Relaxed structures: Sr3Mn on amorphous HfO2

The learned potential PET-MAD made the oxide and the electrode by melting and quenching. DFT then relaxed the atoms toward forces of 0.1 eV/Å.

A periodic stack of oxide and electrode (Hf42Mn7O84Sr20), relaxed in r2SCAN:
153
Lattice="10.5 0 0 0 10.5 0 0 0 25.227" pbc="T T T"
Hf 8.802 0.719 0.093
O 9.037 2.789 0.184
Hf 4.267 5.588 0.213
O 0.076 10.157 0.154
Hf 5.511 0.178 0.313
O 7.474 9.671 0.736
Hf 7.139 6.976 0.819
O 0.072 7.882 1.036
O 1.432 2.235 1.137
O 0.881 4.742 1.642
O 5.913 5.66 1.582
O 4.686 9.509 1.625
O 3.647 4.267 1.738
O 3.546 6.806 1.736
O 2.091 10.119 1.787
O 6.308 1.089 2.148
O 8.702 6.288 2.092
O 9.167 0.578 2.218
Hf 0.237 9.539 2.278
Hf 0.179 6.425 2.412
Hf 2.177 3.304 2.695
O 6.846 7.919 2.693
Hf 3.317 8.564 2.756
Hf 7.416 9.85 2.889
Hf 4.569 5.533 3.221
O 1.336 7.97 3.171
O 9.196 8.647 3.582
O 3.195 1.759 3.665
O 5.414 3.522 3.653
Hf 5.21 1.509 3.762
O 0.515 3.146 3.898
Hf 9.423 1.754 4.05
O 8.312 3.405 3.994
Hf 8.03 6.835 3.998
O 0.503 0.249 4.194
O 2.897 4.68 4.236
O 3.951 7.249 4.233
O 9.953 6.046 4.303
O 5.906 10.075 4.255
O 6.309 5.763 4.441
O 3.026 9.67 4.547
O 8.308 0.198 4.782
Hf 6.695 3.819 5.208
Hf 2.215 0.842 5.356
Hf 9.944 4.304 5.384
O 6.116 1.884 5.564
O 7.471 7.716 5.761
Hf 10.126 9.638 5.804
O 9.696 2.373 5.985
Hf 3.042 8.214 6.008
Hf 6.794 9.642 6.113
Hf 2.953 4.49 6.203
O 8.196 4.967 6.216
O 5.074 8.453 6.318
O 2.78 2.471 6.423
O 0.935 8.241 6.362
O 5.115 4.415 6.478
O 0.95 4.636 6.644
Hf 5.701 6.553 6.697
O 0.854 0.373 6.817
O 3.443 6.35 6.859
O 8.687 9.571 7.161
Sr 4.827 1.917 7.694
Sr 9.033 6.969 7.747
Sr 0.55 2.545 8.043
Mn 4.976 9.108 8.22
Sr 1.747 9.67 8.975
Mn 6.215 7.247 9.152
Sr 3.377 6.187 9.502
Sr 7.792 10.177 9.453
Mn 4.646 10.233 9.949
Sr 7.078 4.232 10.042
Mn 7.448 7.186 10.719
Mn 5.267 8.49 10.688
Sr 3.708 2.215 11.555
Mn 5.71 6.721 11.653
Sr 10.479 6.214 12.028
Sr 10.104 1.922 12.354
Sr 3.155 8.977 13.017
Sr 7.161 9.113 13.16
Sr 7.547 5.07 13.937
Sr 3.455 4.991 14.083
Mn 0.089 4.058 14.448
Sr 5.621 1.623 15.522
Sr 1.45 1.653 15.88
Sr 0.679 6.139 16.322
Sr 8.216 8.585 16.994
Sr 4.439 8.107 17.174
Sr 8.664 3.237 17.622
O 6.277 1.98 17.882
O 8.613 0.072 18.356
O 0.218 2.023 18.392
O 0.221 5.21 18.6
O 6.158 9.125 18.618
Hf 4.434 2.744 18.757
O 7.954 7.065 18.845
O 3.206 4.424 18.992
Hf 6.776 0.463 19.125
O 5.098 6.769 19.079
Hf 10.442 0.149 19.184
Hf 1.357 3.579 19.174
O 2.699 1.964 19.362
Hf 9.468 6.266 19.829
O 1.767 9.926 19.794
O 4.918 0.916 19.945
O 5.566 4.019 19.956
O 8.527 4.457 20.001
Hf 6.517 7.769 20.128
O 10.096 8.515 20.13
Hf 4.198 5.595 20.427
O 7.417 1.642 20.604
Hf 3.177 0.494 20.777
O 2.426 6.441 20.76
O 9.989 0.683 21.019
O 0.871 3.445 21.05
Hf 7.141 3.563 21.092
Hf 1.526 8.21 21.107
O 7.172 9.634 21.103
O 8.159 7.136 21.452
O 0.066 6.33 21.627
O 3.388 9.133 21.601
O 5.196 7.108 21.67
O 3.588 4.424 22.043
Hf 9.072 9.022 21.962
Hf 10.29 2.277 22.279
O 2.888 1.514 22.407
Hf 6.859 0.753 22.537
O 5.737 2.493 22.495
O 7.389 4.816 22.634
O 0.517 9.223 22.551
O 8.297 2.489 22.704
Hf 1.808 5.544 22.693
Hf 9.06 5.984 23.113
O 10.196 4.155 23.24
Hf 4.242 8.165 23.244
O 8.57 10.499 23.343
Hf 3.928 2.943 23.381
O 5.505 9.938 23.553
O 9.175 7.91 23.722
O 3.322 6.433 23.867
O 0.66 1.773 23.975
Hf 7.328 3.597 24.31
O 2.386 4.026 24.322
O 0.536 6.109 24.304
Hf 0.76 8.154 24.3
O 2.611 9.199 24.419
O 5.34 4.027 24.609
O 6.906 1.499 24.652
O 5.558 7.277 24.761
O 8.058 5.487 24.904
O 3.907 1.38 25.012
Hf 0.504 3.69 25.127
Hf 2.021 0.569 25.177

A periodic stack of oxide and electrode (Hf42Mn7O84Sr20), relaxed in r2SCAN:
153
Lattice="10.5 0 0 0 10.5 0 0 0 25" pbc="T T T"
O 0.433 1.049 0.155
O 6.195 9.033 0.233
Hf 7.151 0.281 0.334
Hf 4.957 3.189 0.405
O 4.184 1.236 0.499
O 8.954 8.011 0.465
O 6.771 2.189 0.829
Hf 2.17 7.408 0.934
O 3.458 9.053 0.908
O 0.747 5.717 1.068
O 8.718 0.003 1.582
O 6.586 7.036 1.838
O 9.339 3.325 1.884
O 3.645 3.191 1.987
O 5.834 4.297 1.971
Hf 5.079 8.502 1.993
O 1.996 0.672 2.088
Hf 10.361 1.413 2.065
O 3.72 6.772 2.093
O 1.078 8.387 2.274
O 5.969 10.408 2.303
Hf 9.564 8.547 2.375
Hf 3.932 1.148 2.628
Hf 7.322 3.107 2.711
O 9.143 6.491 2.726
Hf 10.345 4.848 2.859
Hf 4.004 4.949 2.983
O 10.349 10.398 3.387
O 1.863 5.009 3.549
O 3.708 9.751 3.554
O 8.48 1.671 3.727
O 0.511 2.616 3.793
Hf 7.227 6.652 3.773
O 8.096 8.703 3.764
O 5.873 1.944 3.87
O 7.901 4.584 3.948
Hf 7.255 0.066 3.988
O 5.673 8.123 3.952
Hf 1.644 9.519 3.976
O 3.146 1.91 4.348
O 5.473 5.615 4.25
O 0.053 8.005 4.431
O 10.284 5.046 5.024
O 2.588 7.961 5.027
Hf 2.129 3.485 5.126
Hf 10.1 1.434 5.295
Hf 4.454 8.746 5.42
Hf 1.118 6.551 5.474
O 6.048 10.292 5.543
Hf 4.768 1.439 5.696
O 8.046 6.846 5.679
O 0.872 10.342 5.665
O 8.659 10.418 5.707
Hf 8.37 4.497 6.031
Hf 4.566 5.095 6.01
Hf 9.257 8.484 5.97
O 3.671 10.4 6.315
O 2.466 5.336 6.355
O 1.038 2.417 6.499
O 8.891 2.662 6.486
O 3.963 3.189 6.476
O 4.711 7.171 6.641
O 6.494 4.617 6.703
O 0.307 7.477 7.016
Sr 1.899 0.348 7.787
Sr 7.515 0.401 7.877
Sr 6.751 6.833 8.023
Sr 3.015 6.803 8.521
Sr 10.376 3.327 8.698
Sr 5.412 3.362 8.771
Sr 10.004 7.405 9.51
Sr 3.296 9.909 11.462
Mn 8.749 4.487 11.553
Sr 9.432 0.317 11.654
Sr 1.875 4.765 12.06
Sr 6.21 6.822 12.085
Sr 6.197 2.444 12.593
Mn 9.265 5.917 12.843
Mn 9.624 3.226 12.905
Mn 7.822 4.707 13.891
Mn 10.12 4.588 14.334
Sr 0.264 7.936 14.449
Sr 2.089 1.761 14.597
Mn 7.62 6.494 14.796
Sr 5.431 9.697 15.566
Sr 8.918 2.002 15.661
Mn 8.724 5.341 15.983
Sr 5.381 4.621 16.31
Sr 1.12 4.779 17.275
Sr 8.309 8.123 17.573
O 6.396 9.855 17.982
O 8.867 1.654 18.199
Hf 6.897 1.446 18.33
Sr 2.071 8.641 18.281
O 4.829 2.117 18.508
O 1.445 2.693 18.464
Hf 8.153 4.893 18.591
Hf 2.945 1.438 18.831
O 4.676 4.867 18.979
O 4.313 7.756 18.993
O 0.803 0.281 19.343
O 7.022 3.327 19.263
O 1.856 6.053 19.294
O 7.31 6.586 19.276
O 9.977 4.433 19.428
Hf 10.337 2.169 19.543
Hf 5.289 9.42 19.602
O 3.519 10.195 19.574
O 9.581 7.706 19.895
Hf 3.681 6.209 20.034
Hf 5.139 3.328 20.207
O 6.398 0.69 20.276
Hf 0.242 6.086 20.636
O 3.39 2.297 20.677
Hf 10.318 9.558 20.662
O 1.419 8.161 20.805
O 9.23 0.936 20.934
Hf 7.684 7.26 21.151
O 5.986 8.558 21.296
O 0.708 2.465 21.398
O 3.9 4.584 21.434
O 8.841 5.561 21.541
O 8.601 9.105 21.694
O 6.369 2.917 21.893
O 6.277 5.755 21.897
Hf 7.456 1.123 21.984
O 1.319 5.119 22.014
O 3.763 7.165 21.959
Hf 2.381 3.221 22.282
O 0.47 9.976 22.53
Hf 2.047 8.139 22.74
Hf 7.659 4.38 22.754
O 0.035 7.206 22.844
O 8.666 2.64 22.896
Hf 4.572 5.58 23.134
Hf 10.46 1.591 23.182
O 6.217 0.236 23.338
O 7.582 7.754 23.331
Hf 5.373 8.856 23.261
O 3.474 9.506 23.312
O 2.194 1.484 23.353
Hf 9.454 8.81 23.627
O 8.703 0.26 23.832
O 0.644 3.488 23.835
O 3.714 3.88 23.933
Hf 0.372 5.398 24.043
O 2.359 6.499 24.084
O 6.231 4.698 24.284
O 8.78 5.361 24.29
O 5.239 7.068 24.303
O 1.21 8.845 24.622
Hf 2.402 0.194 24.916
Hf 7.264 6.672 24.987

A periodic stack of oxide and electrode (Hf42Mn7O84Sr20), relaxed in r2SCAN:
153
Lattice="10.5 0 0 0 10.5 0 0 0 25.0267" pbc="T T T"
O 7.022 0.432 0.068
O 1.629 0.919 0.129
Hf 8.883 6.693 0.095
O 0.201 5.93 0.68
O 9.931 8.492 0.878
Hf 6.446 8.88 0.859
O 5.007 5.079 1.048
O 8.024 5.029 1.12
O 2.918 6.461 1.068
Hf 1.336 7.773 1.121
O 2.785 3.688 1.18
O 8.566 2.024 1.364
Hf 0.134 1.248 1.458
O 5.459 2.458 1.469
O 4.91 10.306 1.514
O 0.099 3.321 1.695
O 7.921 7.443 1.813
O 2.601 9.317 1.823
Hf 6.795 1.137 2.149
Hf 6.365 6.101 2.115
O 5.461 7.909 2.414
Hf 8.739 3.798 2.504
O 7.572 9.819 2.453
Hf 3.739 1.711 2.614
Hf 3.339 5.074 2.627
O 1.676 1.58 2.803
Hf 9.213 8.684 2.878
O 10.191 0.042 3.068
O 0.568 7.704 3.083
Hf 4.081 9.148 3.192
O 5.408 0.783 3.621
O 4.27 3.446 3.559
O 7.344 5.062 3.626
O 7.614 2.425 3.659
O 4.904 5.821 3.785
O 3.102 7.565 4.018
O 1.964 5.109 4.066
O 9.692 4.396 4.158
O 3.194 0.161 4.32
Hf 1.134 0.682 4.568
O 8.748 7.724 4.62
Hf 5.784 4.195 4.889
Hf 1.26 7.419 4.979
Hf 0.864 3.938 5.239
Hf 8.574 5.8 5.27
O 5.05 8.857 5.293
O 10.078 1.958 5.428
O 2.145 2.302 5.424
O 1.003 9.363 5.498
Hf 5.14 0.463 5.563
Hf 4.435 6.918 5.59
Hf 8.014 2.034 5.7
O 7.168 0.248 5.825
O 5.746 2.405 5.824
O 0.104 5.964 5.875
O 6.475 6.347 5.877
O 7.645 4.039 6.043
O 4.416 4.721 6.362
O 2.644 7.199 6.539
Sr 7.429 8.576 6.653
O 3.982 0.96 7.122
Hf 3.322 2.94 7.116
O 1.504 3.984 7.136
Sr 2.539 9.583 7.625
Sr 6.429 5.08 8.121
Sr 10.409 2.314 8.423
Sr 1.472 5.952 8.445
Sr 5.693 1.113 9.36
Mn 2.819 2.468 9.877
Sr 9.612 9.145 10.347
Mn 1.778 0.57 10.507
Mn 1.68 3.642 10.969
Sr 9.035 4.679 11.296
Sr 3.899 8.528 11.258
Mn 0.477 1.897 11.423
Mn 3.434 1.21 11.684
Sr 4.784 4.216 11.825
Mn 2.299 2.523 12.748
Sr 8.006 1.436 13.061
Mn 0.278 2.758 13.334
Sr 1.473 5.792 13.305
Sr 7.2 7.742 13.663
Sr 0.928 10.191 13.723
Sr 4.599 0.593 14.48
Sr 5.921 4.269 16.047
Sr 1.819 3.076 16.078
Sr 3.149 7.582 16.402
Sr 9.665 6.784 16.834
Sr 8.352 0.333 17.568
O 1.377 7.107 18.227
O 4.966 4.489 18.301
O 1.611 3.206 18.54
O 4.353 7.913 18.454
O 1.279 10.418 18.624
O 9.819 5.107 18.671
O 7.095 6.468 18.68
O 9.461 8.598 18.886
O 7.221 2.935 19.105
Hf 1.348 5.151 19.086
O 6.734 9.745 19.15
Hf 4.946 6.219 19.4
Hf 0.985 8.599 19.431
Hf 8.035 4.864 19.527
O 9.544 1.45 19.634
Hf 1.014 1.597 19.556
O 4.224 1.041 19.678
Hf 5.168 2.958 19.668
Hf 4.74 9.513 19.717
Hf 7.772 8.114 19.846
O 3.141 5.662 20.149
O 2.748 9.026 20.538
O 6.033 4.842 20.693
O 5.741 7.752 20.674
Hf 7.99 1.937 20.858
O 8.534 6.373 20.851
O 0.875 4.671 20.985
O 0.707 7.461 21.122
O 3.803 3.251 21.179
O 6.052 1.992 21.306
O 1.728 1.614 21.368
O 8.38 3.796 21.396
O 7.925 8.975 21.724
O 5.048 9.974 21.71
Hf 3.966 1.27 21.911
Hf 2.776 4.83 22.132
Hf 10.116 5.962 22.135
O 0.376 9.943 22.318
Hf 2.02 8.524 22.437
O 8.543 0.992 22.547
Hf 6.129 8.49 22.617
Hf 6.796 4.755 22.656
O 3.233 6.864 22.728
O 2.747 10.468 22.979
O 6.03 6.557 23.086
Hf 0.944 1.287 23.276
Hf 9.227 9.439 23.323
O 1.165 5.314 23.375
O 10.037 7.568 23.421
O 4.425 4.68 23.512
O 8.553 5.468 23.456
O 2.355 3.028 23.609
O 4.578 1.359 23.856
O 6.705 3.243 23.953
O 10.215 2.812 24.111
O 7.632 8.42 24.235
Hf 8.152 1.869 24.344
O 4.906 8.693 24.364
O 2.047 8.632 24.479
Hf 4.452 6.509 24.582
O 9.775 0.388 24.654
Hf 4.418 3.056 24.899
Hf 1.053 4.103 25.023
Hf 3.419 10.348 25.021

A periodic stack of oxide and electrode (Hf42Mn7O84Sr20), relaxed in r2SCAN:
153
Lattice="10.5 0 0 0 10.5 0 0 0 25.348" pbc="T T T"
O 8.761 8.719 0.084
Hf 5.44 4.713 0.24
O 4.653 0.697 0.255
Hf 3.06 2.153 0.509
Hf 3.39 7.603 0.62
Hf 7.184 7.461 0.757
O 7.106 0.227 1.03
O 1.073 1.492 1.015
O 1.599 6.729 1.144
O 8.841 3.312 1.305
O 9.058 6.538 1.302
O 5.3 8.211 1.298
O 0.447 9.585 1.316
O 4.048 5.905 1.585
Hf 7.105 2.248 1.736
O 3.035 9.244 1.74
O 5.291 3.341 1.848
O 6.635 5.703 1.841
Hf 9.001 9.894 1.865
O 2.698 3.568 1.953
Hf 4.946 10.176 1.961
O 3.322 1.145 2.466
Hf 8.769 4.983 2.627
O 7.682 8.541 2.594
O 0.276 4.401 2.659
Hf 2.202 5.37 2.652
Hf 1.612 10.498 2.76
O 8.684 1.069 2.93
O 5.814 1.239 3.173
O 7.524 3.468 3.335
Hf 5.179 5.8 3.441
Hf 4.031 3.029 3.524
O 10.175 9.54 3.642
O 5.159 9.28 3.935
O 7.941 6.183 4.131
O 3.3 6.614 4.056
O 0.798 1.435 4.177
O 0.55 6.516 4.344
Hf 0.311 3.426 4.44
O 2.281 4.132 4.507
Hf 7.216 8.128 4.497
O 2.258 9.485 4.474
O 5.455 4.244 4.754
Hf 9.301 0.536 4.85
Hf 5.533 0.533 5.084
O 3.953 1.762 5.113
Hf 0.589 8.421 5.226
O 7.507 10.097 5.163
Hf 7.352 3.478 5.292
O 5.649 7.109 5.268
Hf 3.832 8.254 5.377
O 9.227 2.4 5.6
Hf 9.37 5.913 5.672
O 8.872 7.925 5.723
Hf 2.006 5.893 5.813
O 6.56 1.898 6.202
O 0.361 4.496 6.213
O 10.482 10.104 6.303
Sr 2.227 0.865 6.402
O 4.451 9.906 6.472
O 7.952 4.835 6.693
O 3.518 6.701 6.856
O 0.475 7.009 6.912
Sr 5.603 5.614 7.52
Sr 9.598 3.369 8.099
Sr 9.369 8.806 8.091
Sr 5.638 0.898 8.381
Sr 2.233 7.047 8.946
Mn 3.874 3.449 9.557
Mn 2.022 3.988 10.152
Mn 6.081 3.434 10.359
Sr 1.895 0.896 10.732
Mn 4.647 5.027 10.718
Mn 4.92 2.028 11.27
Sr 7.888 0.779 11.511
Mn 2.711 5.509 11.507
Mn 3.533 3.426 11.809
Sr 4.898 8.011 11.896
Sr 10.24 4.212 11.975
Sr 0.488 7.998 12.533
Sr 6.378 4.3 13.355
Sr 4.3 0.946 14.195
Sr 2.546 4.838 14.615
Sr 0.1 1.018 14.767
Sr 9.209 3.747 17.093
Sr 2 8.423 17.114
Sr 5.554 4.054 17.547
Sr 5.994 7.77 17.67
Sr 2.648 1.82 17.877
O 8.425 1.595 17.98
O 10.398 8.755 18.407
Hf 9.767 0.172 18.595
O 3.599 7.714 18.924
O 3.71 4.104 19.016
O 7.59 4.113 19.038
O 5.433 2.042 19.064
O 5.68 5.97 19.424
O 5.934 9.207 19.536
O 3.02 0.017 19.609
Hf 7.366 2.179 19.668
Hf 10.387 7.193 19.722
O 1.565 5.81 19.761
O 8.304 7.538 19.876
Hf 3.636 5.89 19.953
O 8.139 0.281 20.209
Hf 0.634 3.978 20.215
O 0.209 0.372 20.299
O 2.091 2.521 20.285
Hf 4.126 9.051 20.373
O 9.506 2.742 20.537
Hf 7.454 5.663 20.468
Hf 4.279 2.832 20.615
O 9.613 5.479 20.671
Hf 7.283 8.999 21.033
O 0.829 8.071 21.162
Hf 1.949 0.719 21.258
O 6.139 2.981 21.329
O 3.742 4.543 21.643
O 3.766 7.244 21.618
Hf 9.364 1.178 21.846
O 6.669 7.114 21.761
O 3.778 1.513 22.092
O 5.458 9.356 22.06
O 2.903 9.656 22.09
O 0.969 4.224 22.174
O 7.716 4.715 22.275
O 8.48 9.841 22.536
Hf 2.013 7.889 22.71
O 0.581 0.781 22.842
Hf 9.649 4.998 22.859
Hf 7.092 2.849 23.093
Hf 5.406 7.329 23.3
O 9.241 2.884 23.439
O 9.551 6.874 23.364
Hf 2.729 4.519 23.471
Hf 4.386 0.075 23.563
O 6.226 1.011 23.57
O 1.698 6.214 23.748
O 3.784 8.501 24.137
O 4.168 5.931 24.281
O 1.006 8.616 24.305
Hf 7.669 10.269 24.346
O 2.601 0.633 24.422
O 6.415 8.719 24.391
O 1.657 3.253 24.648
O 4.132 3.429 24.599
O 6.595 6.188 24.624
Hf 0.774 0.019 24.812
O 10.135 4.907 24.863
O 9.371 0.831 25.107
O 6.813 3.236 25.137
Hf 10.396 6.956 25.175
Hf 10.213 2.918 25.301

A periodic stack of oxide and electrode (Hf42Mn7O84Sr20), relaxed in r2SCAN:
153
Lattice="10.5 0 0 0 10.5 0 0 0 24.8173" pbc="T T T"
Hf 4.845 9.86 0.104
Hf 1.494 1.029 0.436
Hf 10.439 8.308 0.614
Hf 8.023 0.934 0.721
O 6.06 1.783 0.82
O 9.958 1.832 0.77
O 8.138 4.849 0.818
O 1.368 9.67 1.142
O 9.023 9.704 1.288
O 9.065 7.156 1.549
O 0.362 4.23 1.621
O 6.502 9.921 1.692
O 2.898 4.89 1.819
O 6.662 6.898 1.765
O 5.893 4.262 1.912
O 1.178 7.216 1.907
O 3.999 9.2 1.864
O 1.362 1.717 2.37
O 8.028 2.236 2.406
Hf 7.816 8.464 2.551
O 4.193 1.264 2.739
Hf 9.986 2.719 2.843
Hf 7.487 5.256 2.814
Hf 5.885 2.501 2.89
Hf 2.331 8.613 2.868
Hf 1.432 5.516 3.029
Hf 5.182 10.088 3.399
O 9.256 4.51 3.579
Hf 2.677 2.205 3.769
O 3.03 6.922 3.874
O 4.234 3.425 4.037
O 0.97 9.501 3.952
O 6.109 8.427 4.124
O 8.581 9.419 4.084
O 1.319 3.744 4.24
O 7.935 6.712 4.239
O 6.31 1.044 4.354
O 6.741 3.792 4.354
O 3.668 9.439 4.53
O 9.633 1.654 4.568
O 0.504 6.501 4.628
Hf 10.14 10.229 5.178
Hf 4.44 7.594 5.346
Hf 9.312 5.646 5.449
O 2.222 1.564 5.52
Hf 7.81 2.068 5.731
Hf 5.031 3.905 5.766
Hf 7.55 8.569 5.778
O 5.164 5.837 6.111
O 9.54 8.247 6.068
O 8.541 3.891 6.26
Hf 1.011 7.613 6.314
O 8.209 0.074 6.39
Hf 1.435 3.387 6.424
O 3.023 7.781 6.741
O 5.703 8.616 6.709
O 0.859 9.776 6.759
O 6.154 2.685 6.878
O 3.342 3.791 6.884
Sr 3.176 10.364 6.952
Mn 9.759 3.547 7.735
Mn 0.172 5.507 7.81
Mn 9.331 7.181 7.803
Sr 7.181 5.255 7.906
Sr 3.283 5.83 8.279
Sr 9.665 0.338 8.417
Sr 6.268 8.583 9.192
Sr 6.117 2.387 9.425
Mn 9.19 3.711 9.841
Mn 10.472 5.389 9.842
Mn 8.948 6.814 9.958
Sr 1.722 2.706 10.227
Sr 1.133 8.333 10.413
Mn 7.923 5.129 10.746
Sr 8.868 1.348 12.285
Sr 4.045 5.965 12.284
Sr 4.411 0.083 12.415
Sr 10.375 5.045 12.883
Sr 7.756 7.843 12.864
Sr 6.388 3.928 14.645
Sr 1.133 9.083 14.6
Sr 2.451 2.392 15.455
Sr 9.06 2.043 16.553
Sr 5.551 9.265 16.618
O 7.351 3.994 16.795
Sr 9.093 5.896 16.838
Sr 3.023 6.314 17.567
O 2.461 1.849 17.948
Hf 1.925 10.42 18.031
O 9.3 4.003 18.537
O 0.661 6.165 18.517
O 8.727 7.63 18.512
O 7.026 9.765 18.633
O 4.174 10.376 18.551
O 7.763 1.682 18.704
Hf 7.202 3.729 18.747
O 5.098 7.666 18.658
O 2.132 8.415 18.697
O 0.005 10.02 18.818
O 5.294 2.757 18.861
Hf 0.034 7.9 19.395
Hf 5.831 0.799 19.495
O 2.932 4.651 19.489
Hf 3.264 2.648 19.603
O 6.947 5.649 19.556
Hf 6.987 7.813 19.592
Hf 8.802 0.175 19.717
Hf 0.289 4.584 19.663
Hf 3.837 8.789 19.904
O 1.144 2.724 20.158
O 8.424 8.992 20.792
O 5.598 9.339 20.761
O 4.433 1.503 20.876
O 7.772 3.515 20.852
O 2.619 10.062 20.949
O 7.174 0.741 21.081
O 9.728 1.137 21.215
O 0.597 8.1 21.317
O 3.403 7.378 21.383
Hf 3.048 5.221 21.463
O 1.029 5.32 21.48
Hf 7.065 5.239 21.608
O 5.04 5.296 21.59
O 6.657 7.334 21.734
O 2.901 3.148 21.919
Hf 0.905 2.06 22.077
Hf 8.122 2.099 22.328
Hf 7.05 9.467 22.365
Hf 1.99 9.076 22.543
Hf 10.281 6.583 22.594
O 9.902 3.137 22.687
O 6.147 2.929 22.779
Hf 4.426 1.942 22.91
Hf 4.838 7.051 22.993
O 8.55 5.46 23.098
O 5.514 0.214 23.174
O 1.115 0.325 23.232
O 8.114 0.297 23.539
O 3.251 5.838 23.493
O 3.7 8.658 23.7
O 1.001 7.843 23.787
O 9.002 7.905 23.796
O 6.077 5.647 23.925
O 0.547 5.356 24.099
O 6.231 8.336 24.079
O 1.439 2.834 24.185
O 8.027 2.76 24.31
O 4.196 3.454 24.399
O 3.44 0.835 24.571
Hf 9.802 3.877 24.66
Hf 7.663 6.719 24.737
Hf 6.221 3.723 24.791
Hf 2.468 4.528 24.794

A periodic stack of oxide and electrode (Hf42Mn7O84Sr20), relaxed in r2SCAN:
153
Lattice="10.5 0 0 0 10.5 0 0 0 24.9852" pbc="T T T"
O 1.857 5.935 0.008
O 9.6 0.039 0.102
Hf 2.83 1.681 0.097
O 3.777 3.567 0.098
O 8.392 3.154 0.319
O 1.412 8.491 0.429
Hf 6.439 2.604 0.561
Hf 5.927 6.778 0.605
O 4.348 8.342 0.608
O 9.99 5.217 0.85
Hf 5.351 10.12 0.858
O 6.962 8.686 1.059
Hf 10.336 3.305 1.284
O 4.165 6.069 1.435
O 1.849 0.638 1.462
O 4.438 1.463 1.487
O 7.626 5.987 1.493
Hf 0.722 6.755 1.563
O 9.69 8.011 1.689
Hf 0.129 9.932 1.772
O 1.85 3.23 1.924
O 6.751 1.313 2.211
O 5.706 3.771 2.195
Hf 3.698 4.239 2.172
O 10.114 1.632 2.364
O 2.03 7.714 2.844
O 4.857 9.703 2.816
O 8.734 10.002 2.831
Hf 4.069 7.73 2.908
O 6.013 6.988 2.979
Hf 8.05 8.038 3.077
O 0.603 5.56 3.249
O 8.504 3.51 3.333
Hf 6.99 4.946 3.344
Hf 8.331 1.38 3.478
Hf 1.811 1.674 3.461
Hf 4.971 1.177 3.571
O 0.846 10.365 3.697
O 3.708 2.877 3.781
O 3.378 5.546 3.815
O 8.382 6.177 4.154
O 9.792 8.158 4.449
O 3.278 0.562 4.516
O 0.804 2.798 4.715
Hf 10.079 4.465 4.671
O 6.568 1.184 4.77
Hf 1.669 6.697 4.785
O 5.995 4.403 4.936
O 3.849 8.01 4.891
O 7.08 8.672 4.858
O 9.016 0.809 5.315
Hf 10.458 9.839 5.433
Hf 4.027 4.505 5.588
Hf 8.993 7.022 6.047
O 1.445 8.358 5.984
Hf 5.598 7.718 6.139
Hf 3.105 9.66 6.059
Hf 7.274 10.295 6.165
O 8.987 4.865 6.341
O 2.328 5.523 6.383
Mn 0.457 5.502 6.643
O 1.314 0.218 6.68
O 4.873 5.859 6.795
O 3.803 3.082 6.899
O 9.054 9.128 6.89
O 7.287 6.965 7.132
Sr 1.428 2.534 7.238
Sr 6.95 4.637 7.37
Mn 5.002 9.52 7.649
O 6.451 0.328 7.863
Sr 0.56 8.845 8.502
Sr 3.374 6.254 8.591
Sr 4.895 1.943 8.704
Sr 7.226 8.56 9.095
Sr 10.093 5.374 10.33
Sr 3.369 9.646 11.008
Sr 9.85 0.806 11.489
Mn 9.026 8.15 11.521
Sr 6.233 5.737 11.804
Mn 0.339 8.231 12.125
Sr 2.624 3.517 12.333
Mn 7.584 8.851 12.678
Sr 6.22 1.247 12.977
Sr 2.842 7.414 13.866
Mn 0.145 9.258 13.905
Mn 8.773 9.603 14.112
Sr 9.108 6.384 14.168
Sr 9.389 1.984 15.265
Sr 2.595 0.751 15.464
Sr 5.726 4.387 15.854
Sr 6.189 8.893 16.158
Sr 1.314 4.91 16.35
Sr 9.901 8.941 17.337
O 2.743 0.96 17.915
O 10.168 6.485 17.934
O 6.743 4.457 18.001
O 7.483 7.923 18.209
Hf 8.088 6.023 18.34
Hf 1.096 2.055 18.473
O 5.428 9.952 18.554
O 1.559 4.019 18.748
O 9.85 1.666 19.209
Hf 4.085 0.704 19.337
O 4.461 2.824 19.429
Hf 0.701 5.801 19.558
Hf 6.119 4.006 19.828
O 9.282 5.127 19.816
Hf 6.751 9.007 19.798
O 8.79 9.716 19.814
O 2.79 5.924 19.947
O 6.782 5.884 20.135
O 2.851 9.56 20.091
O 2.162 1.864 20.383
O 7.614 2.94 20.562
Hf 2.905 3.84 20.585
O 0.737 7.607 20.56
Hf 8.652 1.108 20.706
O 6.674 0.348 20.789
O 5.125 7.905 20.851
Hf 3.068 7.682 20.95
O 0.847 4.535 21.275
O 4.775 4.575 21.348
O 7.879 7.924 21.311
Hf 9.774 8.698 21.419
O 4.25 0.821 21.513
O 0.212 0.044 21.626
Hf 9.012 4.247 21.567
Hf 2.347 0.207 21.768
O 9.592 2.434 22.121
Hf 6.438 6.816 22.118
O 7.37 4.96 22.559
O 2.365 6.449 22.593
O 2.779 8.883 22.64
O 8.396 0.211 22.694
O 2.858 3.613 22.675
Hf 5.863 0.548 22.766
O 9.824 5.157 23.224
O 6.245 9.106 23.219
Hf 1.333 4.847 23.306
O 9.68 8.411 23.324
Hf 4.787 4.279 23.387
Hf 10.218 1.088 23.481
O 5.842 2.551 23.452
O 1.713 0.818 23.568
O 4.888 6.435 23.611
O 7.478 7.048 24.06
O 4.213 0.381 24.229
Hf 8.059 9.188 24.243
Hf 2.823 7.667 24.296
O 0.638 2.854 24.5
Hf 8.289 5.214 24.632
O 6.795 0.606 24.752
O 6.244 4.679 24.868
